Relaxed crystal structures

K3ErV2O8 (P-3m1), relaxed in r2SCAN+rVV10:
{"group": "P-3m1", "cell": {"a": 5.855, "c": 7.431}, "sites": [["K", "1a", 0, 0, 0], ["K", "2d", "1/3", "2/3", 0.3238], ["Er", "1b", 0, 0, 0.5], ["V", "2d", "1/3", "2/3", 0.7631], ["O", "2d", "1/3", "2/3", 0.9842], ["O", "6i", 0.1738, 0.8262, 0.6791]]}

V2O5 (P21/m), relaxed in r2SCAN+rVV10:
{"group": "P2_1/m", "cell": {"a": 15.495, "b": 3.532, "c": 6.241, "beta": 94.41}, "sites": [["V", "2e", 0.0452, 0.25, 0.2047], ["V", "2e", 0.1302, 0.25, 0.7678], ["V", "2e", 0.546, 0.25, 0.3143], ["V", "2e", 0.6288, 0.25, 0.782], ["O", "2e", 0.9857, 0.25, 0.8501], ["O", "2e", 0.1365, 0.25, 0.0664], ["O", "2e", 0.9094, 0.25, 0.2423], ["O", "2e", 0.0817, 0.25, 0.4569], ["O", "2e", 0.2282, 0.25, 0.7255], ["O", "2e", 0.4852, 0.25, 0.6426], ["O", "2e", 0.638, 0.25, 0.4867], ["O", "2e", 0.4106, 0.25, 0.2232], ["O", "2e", 0.5811, 0.25, 0.0752], ["O", "2e", 0.7262, 0.25, 0.8658]]}
